Relaxed structures from a DFT study of In on Si's site in SiC (P63mc)

They can include metastable forms and reference structures, such as a clean host or a free molecule. Learned potentials proposed many of the starting structures, and made any amorphous part.

A periodic cell (C200InSi199, net moment 1 μB), relaxed in r2SCAN:
400
Lattice="15.3893 0 0 -7.6947 13.3275 0 0 0 20.1545" pbc="T T T"
Si -0.001 0 -0.001
Si 6.156 5.332 -0.001
Si 9.232 5.332 -0.001
Si -4.619 7.997 -0.001
Si 4.618 7.997 -0.001
Si 7.694 7.997 0
Si -6.157 10.662 -0.001
Si 6.155 10.662 -0.001
C -0.001 0 1.887
C 6.156 -0.001 1.884
C 9.232 -0.001 1.884
C 1.541 2.664 1.886
C 4.622 2.667 1.878
C 7.694 2.666 1.885
C 10.766 2.667 1.878
C 13.847 2.664 1.886
C -0.001 5.333 1.885
C 3.079 5.332 1.886
C 6.156 5.332 1.888
C 9.232 5.332 1.888
C 12.309 5.332 1.886
C -4.619 7.997 1.888
C -1.544 8 1.879
C 1.543 8 1.879
C 4.617 7.997 1.888
C 7.694 7.997 1.889
C -6.157 10.662 1.889
C -3.079 10.661 1.885
C -0.001 10.662 1.885
C 3.078 10.661 1.885
C 6.155 10.662 1.889
C -4.616 13.322 1.879
C 4.615 13.322 1.879
Si -0.001 1.777 2.519
Si 3.089 1.771 2.501
Si 6.157 1.777 2.514
Si 9.231 1.777 2.514
Si 12.299 1.771 2.501
Si -1.543 4.442 2.514
Si 1.541 4.442 2.514
Si 4.618 4.442 2.517
Si 7.694 4.442 2.518
Si 10.77 4.442 2.517
Si -3.08 7.108 2.516
Si -0.001 7.119 2.497
Si 3.079 7.108 2.516
Si 6.156 7.108 2.519
Si 9.232 7.108 2.519
Si -4.618 9.774 2.518
Si -1.54 9.775 2.513
Si 1.539 9.775 2.513
Si 4.617 9.774 2.518
Si 7.694 9.774 2.519
Si -6.156 12.44 2.517
Si -3.077 12.438 2.514
Si -0.001 12.439 2.515
Si 3.076 12.438 2.514
Si 6.155 12.44 2.517
C -0.001 1.779 4.414
C 3.103 1.763 4.378
C 6.161 1.774 4.408
C 9.227 1.774 4.408
C 12.285 1.763 4.378
C -1.542 4.443 4.41
C 1.541 4.443 4.41
C 4.618 4.441 4.413
C 7.694 4.441 4.414
C 10.77 4.441 4.413
C -3.079 7.109 4.413
C -0.001 7.138 4.38
C 3.078 7.109 4.413
C 6.156 7.108 4.415
C 9.233 7.108 4.415
C -4.618 9.774 4.415
C -1.541 9.778 4.409
C 1.539 9.778 4.409
C 4.617 9.774 4.415
C 7.694 9.774 4.415
C -6.155 12.44 4.414
C -3.074 12.435 4.409
C -0.001 12.437 4.41
C 3.073 12.435 4.409
C 6.154 12.44 4.414
Si -0.001 0.005 5.039
Si 1.57 2.647 5.012
Si 13.818 2.647 5.012
Si 4.625 2.66 5.033
Si 7.694 2.663 5.037
Si 10.763 2.66 5.033
Si 3.078 5.329 5.038
Si 6.156 5.33 5.039
Si 9.232 5.33 5.039
Si 12.31 5.329 5.038
Si -0.001 5.356 4.997
Si -1.543 8.002 5.03
Si 1.541 8.002 5.03
Si 4.618 7.997 5.038
Si 7.694 7.997 5.038
Si 10.77 7.997 5.038
Si -6.157 10.664 5.038
Si -3.08 10.662 5.035
Si -0.001 10.662 5.035
Si 3.079 10.662 5.035
Si 6.156 10.664 5.038
Si -4.611 13.324 5.03
Si -1.538 13.325 5.035
Si 1.537 13.325 5.035
Si 4.61 13.324 5.03
C 1.736 2.569 6.841
C 13.652 2.569 6.841
C -0.001 5.578 6.831
C -0.001 0.008 6.93
C 4.661 2.662 6.924
C 7.694 2.664 6.926
C 10.727 2.662 6.924
C 3.082 5.33 6.929
C 6.159 5.332 6.928
C 9.229 5.332 6.928
C 12.306 5.33 6.929
C -1.552 8.03 6.922
C 1.551 8.03 6.922
C 4.62 7.998 6.929
C 7.694 7.998 6.928
C 10.768 7.998 6.929
C -6.157 10.663 6.928
C -3.076 10.663 6.925
C -0.001 10.665 6.925
C 3.075 10.663 6.925
C 6.156 10.663 6.928
C -4.594 13.303 6.922
C -1.534 13.323 6.924
C 1.533 13.323 6.924
C 4.593 13.303 6.922
Si 1.568 0.871 7.554
Si 4.627 0.886 7.557
Si 7.694 0.888 7.557
Si 10.761 0.886 7.557
Si 13.82 0.871 7.554
In -0.001 3.539 7.573
Si 3.122 3.533 7.551
Si 12.266 3.533 7.55
Si 6.171 3.553 7.558
Si 9.218 3.553 7.558
Si -1.56 6.249 7.562
Si 1.558 6.249 7.562
Si 4.621 6.219 7.56
Si 7.694 6.222 7.559
Si 10.767 6.219 7.56
Si -3.091 8.893 7.563
Si -0.001 8.892 7.561
Si 3.09 8.893 7.563
Si 6.158 8.886 7.56
Si 9.23 8.886 7.56
Si -4.615 11.542 7.561
Si 4.613 11.542 7.561
Si -1.539 11.551 7.559
Si 1.538 11.551 7.559
Si 7.694 11.556 7.559
C 1.542 0.895 9.455
C 4.619 0.889 9.454
C 7.694 0.889 9.454
C 10.769 0.889 9.454
C 13.847 0.895 9.455
C 3.079 3.551 9.454
C 6.158 3.555 9.456
C 9.231 3.555 9.456
C 12.309 3.551 9.454
C -1.537 6.22 9.458
C 1.536 6.22 9.458
C 4.617 6.221 9.455
C 7.694 6.222 9.455
C 10.771 6.221 9.455
C -3.08 8.887 9.456
C -0.001 8.886 9.455
C 3.079 8.887 9.456
C 6.156 8.887 9.455
C 9.232 8.887 9.455
C -4.617 11.551 9.455
C -1.539 11.551 9.454
C 1.538 11.551 9.454
C 4.616 11.551 9.455
C 7.694 11.554 9.455
C -0.001 3.556 9.688
Si -0.001 0.008 10.076
Si 3.078 0.004 10.08
Si 6.156 0.001 10.078
Si 9.232 0.001 10.078
Si 12.31 0.004 10.08
Si 1.547 2.667 10.127
Si 4.617 2.666 10.08
Si 7.694 2.666 10.08
Si 10.771 2.666 10.08
Si 13.841 2.667 10.127
Si -0.001 5.338 10.131
Si 3.078 5.328 10.077
Si 6.156 5.331 10.079
Si 9.232 5.331 10.079
Si 12.311 5.328 10.077
Si -1.539 7.998 10.082
Si 1.538 7.998 10.082
Si 4.618 7.997 10.08
Si 7.694 7.998 10.079
Si 10.771 7.997 10.08
Si -6.157 10.665 10.079
Si -3.078 10.664 10.08
Si -0.001 10.663 10.079
Si 3.077 10.664 10.08
Si 6.156 10.665 10.079
C -0.001 0.004 11.968
C 3.08 0 11.971
C 6.156 0 11.968
C 9.232 0 11.968
C 12.308 0 11.971
C 1.557 2.657 12.009
C 4.619 2.665 11.971
C 7.694 2.665 11.969
C 10.769 2.665 11.971
C 13.831 2.657 12.009
C -3.078 5.331 11.969
C 3.077 5.331 11.969
C 6.155 5.332 11.968
C 9.233 5.332 11.968
C -0.001 5.354 12.01
C -4.618 7.997 11.968
C -1.539 8 11.971
C 1.538 8 11.971
C 4.617 7.997 11.968
C 7.694 7.998 11.967
C -6.156 10.664 11.968
C -3.078 10.663 11.968
C -0.001 10.663 11.968
C 3.077 10.663 11.968
C 6.155 10.664 11.968
Si -0.001 1.778 12.612
Si 3.087 1.773 12.617
Si 6.157 1.778 12.599
Si 9.232 1.778 12.599
Si 12.301 1.773 12.617
Si -1.541 4.444 12.613
Si 1.54 4.444 12.613
Si 4.616 4.442 12.599
Si 7.694 4.443 12.598
Si 10.772 4.442 12.599
Si -3.078 7.108 12.599
Si -0.001 7.12 12.619
Si 3.077 7.108 12.599
Si 6.155 7.109 12.598
Si 9.233 7.109 12.598
Si -4.618 9.775 12.598
Si -1.54 9.776 12.599
Si 1.539 9.776 12.599
Si 4.617 9.775 12.598
Si 7.694 9.775 12.598
Si -6.156 12.442 12.598
Si -3.078 12.439 12.599
Si -0.001 12.44 12.598
Si 3.077 12.439 12.599
Si 6.155 12.442 12.598
C -0.001 1.777 14.505
C 3.084 1.774 14.508
C 6.156 1.777 14.494
C 9.232 1.777 14.494
C 12.304 1.774 14.508
C -1.541 4.444 14.506
C 1.54 4.444 14.506
C 4.617 4.443 14.495
C 7.694 4.443 14.493
C 10.772 4.443 14.495
C -3.078 7.109 14.495
C -0.001 7.117 14.508
C 3.077 7.109 14.495
C 6.155 7.109 14.493
C 9.233 7.109 14.493
C -4.618 9.774 14.493
C -1.54 9.775 14.494
C 1.539 9.775 14.494
C 4.616 9.774 14.493
C 7.694 9.774 14.493
C -6.156 12.44 14.495
C -3.078 12.439 14.494
C -0.001 12.439 14.493
C 3.077 12.439 14.494
C 6.155 12.44 14.495
Si -0.001 0 15.12
Si 6.156 0 15.116
Si 9.233 0 15.116
Si 1.541 2.665 15.122
Si 4.619 2.666 15.121
Si 7.694 2.666 15.116
Si 10.769 2.666 15.121
Si 13.848 2.665 15.122
Si -3.08 5.332 15.12
Si -0.001 5.334 15.122
Si 3.079 5.332 15.12
Si 6.155 5.332 15.116
Si 9.233 5.332 15.116
Si -4.618 7.997 15.116
Si -1.541 8 15.121
Si 1.54 8 15.121
Si 4.617 7.997 15.116
Si 7.694 7.997 15.116
Si -6.157 10.663 15.116
Si -3.079 10.663 15.116
Si -0.001 10.663 15.116
Si 3.078 10.663 15.116
Si 6.155 10.663 15.116
Si -4.616 13.326 15.121
Si 4.615 13.326 15.121
C -0.001 -0.001 17.008
C 6.155 0 17.005
C 9.233 0 17.005
C -1.54 2.666 17.01
C 1.539 2.666 17.01
C 4.618 2.667 17.008
C 7.694 2.666 17.004
C 10.77 2.667 17.008
C -3.08 5.332 17.008
C -0.001 5.332 17.01
C 3.079 5.332 17.008
C 6.156 5.332 17.005
C 9.232 5.332 17.005
C -4.618 7.997 17.005
C -1.541 7.998 17.008
C 1.54 7.998 17.008
C 4.617 7.997 17.005
C 7.694 7.997 17.005
C -6.157 10.662 17.005
C -3.079 10.662 17.004
C -0.001 10.663 17.005
C 3.078 10.662 17.004
C 6.156 10.662 17.005
C -4.617 13.326 17.008
C 4.616 13.326 17.008
Si 1.538 0.888 17.637
Si 4.617 0.889 17.635
Si 7.694 0.889 17.634
Si 10.771 0.889 17.635
Si 13.85 0.888 17.637
Si -0.001 3.554 17.637
Si 3.078 3.555 17.637
Si 6.157 3.556 17.635
Si 9.232 3.556 17.635
Si 12.31 3.555 17.637
Si -1.541 6.22 17.636
Si 1.539 6.22 17.636
Si 4.618 6.221 17.636
Si 7.694 6.221 17.635
Si 10.771 6.221 17.636
Si -3.08 8.886 17.635
Si -0.001 8.886 17.635
Si 3.079 8.886 17.635
Si 6.156 8.886 17.635
Si 9.232 8.886 17.635
Si -4.618 11.549 17.635
Si 4.617 11.549 17.635
Si -1.54 11.551 17.634
Si 1.539 11.551 17.634
Si 7.694 11.55 17.636
C 1.538 0.888 19.531
C 4.617 0.889 19.529
C 7.694 0.889 19.529
C 10.771 0.889 19.529
C 13.85 0.888 19.531
C -0.001 3.554 19.531
C 3.078 3.555 19.531
C 6.157 3.556 19.528
C 9.231 3.556 19.528
C 12.31 3.555 19.53
C -1.54 6.22 19.531
C 1.539 6.22 19.531
C 4.617 6.221 19.531
C 7.694 6.221 19.531
C 10.771 6.221 19.531
C -3.081 8.886 19.529
C -0.001 8.885 19.529
C 3.08 8.886 19.529
C 6.156 8.885 19.531
C 9.232 8.885 19.531
C -4.618 11.548 19.528
C 4.617 11.548 19.528
C -1.54 11.55 19.529
C 1.539 11.55 19.529
C 7.694 11.55 19.531
Si 4.619 2.667 20.148
Si 10.769 2.667 20.148
Si -1.542 7.998 20.147
Si 1.541 7.998 20.147
Si -4.617 13.325 20.149
Si 4.616 13.325 20.149
Si 6.155 0 20.15
Si 9.233 0 20.15
Si -1.54 2.665 20.152
Si 1.539 2.665 20.152
Si 7.694 2.667 20.151
Si -0.001 5.331 20.151
Si 3.079 5.332 20.152
Si 12.309 5.332 20.152
Si -3.079 10.662 20.151
Si -0.001 10.662 20.15
Si 3.078 10.662 20.151

A periodic cell (C200InSi199, charge -1), relaxed in r2SCAN:
400
Lattice="15.3893 0 0 -7.6947 13.3275 0 0 0 20.1545" pbc="T T T"
Si 0 0 0.002
Si 6.155 0.001 -0.002
Si 12.311 0 0.002
Si -1.539 2.666 0.002
Si 1.539 2.666 0.002
Si 4.617 2.666 0.001
Si 7.694 2.666 0.001
Si 10.772 2.666 0.002
Si 3.078 5.331 0.001
Si 6.155 5.331 0.001
Si 9.233 5.331 0.001
Si 1.54 7.996 -0.002
Si 4.617 7.996 0.001
Si 7.694 7.996 0.001
Si 10.771 7.996 -0.002
Si 6.155 10.662 0.002
C 0.002 -0.001 1.887
C 3.083 0.002 1.879
C 6.155 0.001 1.885
C 9.228 0.002 1.879
C 12.309 -0.001 1.887
C -1.539 2.668 1.887
C 1.539 2.666 1.888
C 4.617 2.666 1.889
C 7.694 2.666 1.889
C 10.772 2.666 1.888
C 0.004 5.335 1.879
C 3.078 5.331 1.889
C 6.155 5.331 1.889
C 9.233 5.331 1.889
C 12.307 5.335 1.879
C -4.618 7.996 1.885
C -1.539 7.997 1.884
C 1.539 7.996 1.885
C 4.617 7.996 1.889
C 7.694 7.996 1.889
C -3.078 10.662 1.884
C -0.001 10.662 1.884
C 3.076 10.657 1.879
C 6.155 10.662 1.888
C 9.234 10.657 1.879
Si -0.001 1.777 2.524
Si 3.077 1.776 2.52
Si 6.155 1.777 2.52
Si 9.234 1.776 2.52
Si 12.311 1.777 2.524
Si 1.538 4.443 2.52
Si 4.616 4.443 2.521
Si 7.695 4.443 2.521
Si 10.773 4.443 2.52
Si -1.539 4.454 2.506
Si -3.079 7.109 2.516
Si 0 7.109 2.516
Si 3.077 7.108 2.52
Si 6.155 7.108 2.521
Si 9.233 7.108 2.52
Si -4.616 9.773 2.516
Si -1.539 9.774 2.517
Si 1.538 9.773 2.516
Si 4.616 9.775 2.52
Si 7.695 9.775 2.52
Si -6.146 12.434 2.506
Si -3.077 12.439 2.516
Si -0.002 12.439 2.516
Si 3.068 12.434 2.506
Si 6.155 12.44 2.524
C -0.001 1.777 4.415
C 3.078 1.776 4.414
C 6.155 1.777 4.415
C 9.233 1.776 4.414
C 12.312 1.777 4.415
C 1.538 4.444 4.414
C 4.616 4.443 4.416
C 7.694 4.443 4.416
C 10.773 4.444 4.414
C -1.539 4.471 4.38
C -3.079 7.114 4.409
C 0.001 7.114 4.409
C 3.077 7.108 4.415
C 6.155 7.108 4.416
C 9.233 7.108 4.415
C -4.613 9.77 4.409
C -1.539 9.774 4.41
C 1.534 9.77 4.409
C 4.615 9.774 4.414
C 7.696 9.774 4.414
C -6.132 12.425 4.38
C -3.073 12.437 4.409
C -0.006 12.437 4.409
C 3.053 12.425 4.38
C 6.155 12.44 4.415
Si 6.155 -0.001 5.038
Si -1.539 2.702 5.025
Si 1.534 2.663 5.043
Si 4.615 2.664 5.04
Si 7.696 2.664 5.04
Si 10.777 2.663 5.043
Si -3.077 5.339 5.035
Si -0.001 5.339 5.035
Si 3.076 5.331 5.04
Si 6.155 5.331 5.039
Si 9.235 5.331 5.04
Si -4.616 7.998 5.038
Si -1.539 7.999 5.035
Si 1.537 7.998 5.038
Si 4.616 7.998 5.04
Si 7.695 7.998 5.04
Si -6.148 10.659 5.035
Si -3.077 10.661 5.035
Si -0.002 10.661 5.035
Si 3.07 10.659 5.035
Si 6.155 10.667 5.043
Si -7.664 13.31 5.025
Si -4.611 13.323 5.035
Si 1.532 13.323 5.035
Si 4.585 13.31 5.025
C -1.539 2.887 6.848
C -7.503 13.217 6.848
C 4.424 13.217 6.848
C 6.155 0 6.927
C 1.536 2.664 6.93
C 4.618 2.667 6.929
C 7.693 2.667 6.929
C 10.774 2.664 6.93
C 3.079 5.332 6.929
C 6.155 5.331 6.928
C 9.232 5.332 6.929
C -3.096 5.368 6.925
C 0.017 5.368 6.925
C -4.617 7.997 6.927
C -1.539 8.003 6.924
C 1.538 7.997 6.927
C 4.616 7.995 6.929
C 7.694 7.995 6.929
C -6.133 10.629 6.925
C 3.055 10.629 6.925
C -3.073 10.659 6.924
C -0.005 10.659 6.924
C 6.155 10.665 6.93
C -4.576 13.325 6.925
C 1.498 13.325 6.925
Si 1.57 0.867 7.545
Si 10.741 0.867 7.545
Si -0.004 3.592 7.545
Si 12.315 3.592 7.545
Si 4.582 11.535 7.545
Si 7.729 11.535 7.545
Si 4.628 0.887 7.556
Si 7.683 0.887 7.556
In 13.85 0.889 7.566
Si 3.073 3.552 7.557
Si 6.155 3.555 7.558
Si 9.238 3.552 7.557
Si -1.539 6.227 7.553
Si 1.543 6.231 7.556
Si 4.617 6.219 7.558
Si 7.694 6.219 7.558
Si 10.768 6.231 7.556
Si -3.078 8.885 7.555
Si -0.001 8.885 7.555
Si 3.07 8.876 7.556
Si 6.155 8.891 7.557
Si 9.241 8.876 7.556
Si -4.61 11.547 7.553
Si 1.532 11.547 7.553
Si -1.539 11.55 7.555
C 1.538 0.884 9.454
C 4.618 0.889 9.455
C 7.693 0.889 9.455
C 10.773 0.884 9.454
C -0.005 3.556 9.454
C 3.077 3.554 9.454
C 6.155 3.555 9.454
C 9.234 3.554 9.454
C 12.316 3.556 9.454
C -1.539 6.222 9.453
C 1.539 6.221 9.455
C 4.617 6.22 9.454
C 7.694 6.22 9.454
C 10.772 6.221 9.455
C -3.078 8.885 9.453
C 0 8.885 9.453
C 3.077 8.884 9.455
C 6.155 8.886 9.454
C 9.234 8.884 9.455
C -4.615 11.55 9.453
C 1.537 11.55 9.453
C -1.539 11.551 9.453
C 4.613 11.554 9.454
C 7.698 11.554 9.454
C 13.85 0.889 9.697
Si 0.002 -0.001 10.122
Si 3.075 0 10.076
Si 6.155 0 10.077
Si 9.236 0 10.076
Si 12.309 -0.001 10.122
Si -1.539 2.668 10.122
Si 1.532 2.662 10.07
Si 4.615 2.665 10.075
Si 7.696 2.665 10.075
Si 10.778 2.662 10.07
Si -3.077 5.329 10.076
Si -0.002 5.329 10.076
Si 3.077 5.33 10.075
Si 6.155 5.331 10.076
Si 9.234 5.33 10.075
Si -4.617 7.997 10.077
Si -1.539 7.996 10.075
Si 1.539 7.997 10.077
Si 4.617 7.998 10.075
Si 7.694 7.998 10.075
Si -6.158 10.665 10.076
Si -3.079 10.663 10.075
Si 0 10.663 10.075
Si 3.079 10.665 10.076
Si 6.155 10.669 10.07
C 6.155 0 11.968
C -1.539 2.688 12.01
C 1.537 2.665 11.967
C 4.616 2.666 11.967
C 7.695 2.666 11.967
C 10.774 2.665 11.967
C -3.078 5.334 11.97
C -0.001 5.334 11.97
C 3.077 5.331 11.967
C 6.155 5.331 11.966
C 9.234 5.331 11.967
C -4.616 7.997 11.968
C -1.539 7.997 11.967
C 1.538 7.997 11.968
C 4.617 7.997 11.967
C 7.694 7.997 11.967
C -6.153 10.661 11.97
C -3.078 10.662 11.967
C -0.001 10.662 11.967
C 3.075 10.661 11.97
C 6.155 10.664 11.967
C -7.676 13.317 12.01
C -4.615 13.326 11.97
C 1.536 13.326 11.97
C 4.597 13.317 12.01
Si 0 1.777 12.609
Si 3.076 1.776 12.596
Si 6.155 1.777 12.595
Si 9.235 1.776 12.596
Si 12.311 1.777 12.609
Si 1.537 4.442 12.596
Si 4.616 4.442 12.595
Si 7.695 4.442 12.595
Si 10.774 4.442 12.596
Si -1.539 4.452 12.615
Si -3.079 7.109 12.596
Si 0 7.109 12.596
Si 3.078 7.108 12.595
Si 6.155 7.109 12.595
Si 9.233 7.108 12.595
Si -4.617 9.773 12.596
Si -1.539 9.774 12.595
Si 1.539 9.773 12.596
Si 4.617 9.776 12.596
Si 7.694 9.776 12.596
Si -6.148 12.434 12.615
Si -3.077 12.439 12.596
Si -0.001 12.439 12.596
Si 3.069 12.434 12.615
Si 6.155 12.439 12.609
C 0.001 1.778 14.505
C 3.078 1.777 14.494
C 6.155 1.777 14.492
C 9.233 1.777 14.494
C 12.31 1.778 14.505
C 1.538 4.443 14.494
C 4.617 4.443 14.492
C 7.694 4.443 14.492
C 10.773 4.443 14.494
C -1.539 4.451 14.508
C -3.078 7.109 14.494
C 0 7.109 14.494
C 3.078 7.108 14.492
C 6.155 7.108 14.492
C 9.233 7.108 14.492
C -4.616 9.773 14.494
C -1.539 9.774 14.492
C 1.538 9.773 14.494
C 4.616 9.774 14.494
C 7.695 9.774 14.494
C -6.149 12.435 14.508
C -3.077 12.439 14.494
C -0.001 12.439 14.494
C 3.071 12.435 14.508
C 6.155 12.438 14.505
Si 0.002 -0.001 15.121
Si 3.08 0 15.12
Si 6.155 0 15.115
Si 9.231 0 15.12
Si 12.309 -0.001 15.121
Si -1.539 2.668 15.121
Si 1.539 2.666 15.119
Si 4.616 2.666 15.114
Si 7.695 2.666 15.114
Si 10.772 2.666 15.119
Si -3.079 5.334 15.12
Si 0.001 5.334 15.12
Si 3.077 5.331 15.114
Si 6.155 5.331 15.114
Si 9.233 5.331 15.114
Si -4.617 7.997 15.115
Si -1.539 7.997 15.115
Si 1.539 7.997 15.115
Si 4.617 7.997 15.114
Si 7.694 7.997 15.114
Si -6.154 10.66 15.12
Si -3.078 10.662 15.115
Si -0.001 10.662 15.115
Si 3.076 10.66 15.12
Si 6.155 10.661 15.119
C 0 0 17.01
C 3.079 0.001 17.008
C 6.155 0.001 17.004
C 9.231 0.001 17.008
C 12.31 0 17.01
C -1.539 2.667 17.01
C 1.54 2.667 17.008
C 4.617 2.667 17.004
C 7.694 2.667 17.004
C 10.771 2.667 17.008
C -3.08 5.332 17.008
C 0.002 5.332 17.008
C 3.079 5.331 17.004
C 6.155 5.331 17.004
C 9.232 5.331 17.004
C -4.617 7.996 17.004
C -1.539 7.997 17.004
C 1.539 7.996 17.004
C 4.617 7.996 17.004
C 7.694 7.996 17.004
C -6.156 10.66 17.008
C -3.078 10.662 17.004
C 0 10.662 17.004
C 3.078 10.66 17.008
C 6.155 10.661 17.008
Si 1.539 0.889 17.638
Si 4.618 0.89 17.635
Si 7.693 0.89 17.635
Si 10.772 0.889 17.638
Si 13.85 0.889 17.639
Si 0 3.554 17.638
Si 3.078 3.555 17.636
Si 6.155 3.555 17.635
Si 9.233 3.555 17.636
Si 12.311 3.554 17.638
Si -1.539 6.22 17.635
Si 1.54 6.22 17.635
Si 4.617 6.219 17.635
Si 7.694 6.219 17.635
Si 10.771 6.22 17.635
Si -3.078 8.885 17.634
Si 0 8.885 17.634
Si 3.078 8.884 17.635
Si 6.155 8.884 17.636
Si 9.233 8.884 17.635
Si -4.617 11.551 17.635
Si -1.539 11.551 17.634
Si 1.538 11.551 17.635
Si 4.617 11.55 17.638
Si 7.694 11.55 17.638
C 1.539 0.889 19.531
C 4.618 0.891 19.528
C 7.693 0.891 19.528
C 10.772 0.889 19.531
C 13.85 0.889 19.532
C 0 3.554 19.531
C 3.078 3.555 19.531
C 6.155 3.555 19.531
C 9.233 3.555 19.531
C 12.311 3.554 19.531
C -1.539 6.22 19.529
C 1.541 6.22 19.528
C 4.617 6.219 19.531
C 7.694 6.219 19.531
C 10.77 6.22 19.528
C -3.079 8.885 19.529
C 0 8.885 19.529
C 3.078 8.883 19.528
C 6.155 8.884 19.531
C 9.233 8.883 19.528
C -4.617 11.551 19.529
C -1.539 11.551 19.529
C 1.538 11.551 19.529
C 4.617 11.55 19.531
C 7.694 11.55 19.531
Si 3.08 0.002 20.151
Si 9.231 0.002 20.151
Si 0.002 5.332 20.151
Si 12.309 5.332 20.151
Si -1.539 7.997 20.152
Si -3.078 10.662 20.152
Si 0 10.662 20.152
Si 3.078 10.659 20.151
Si 9.233 10.659 20.151
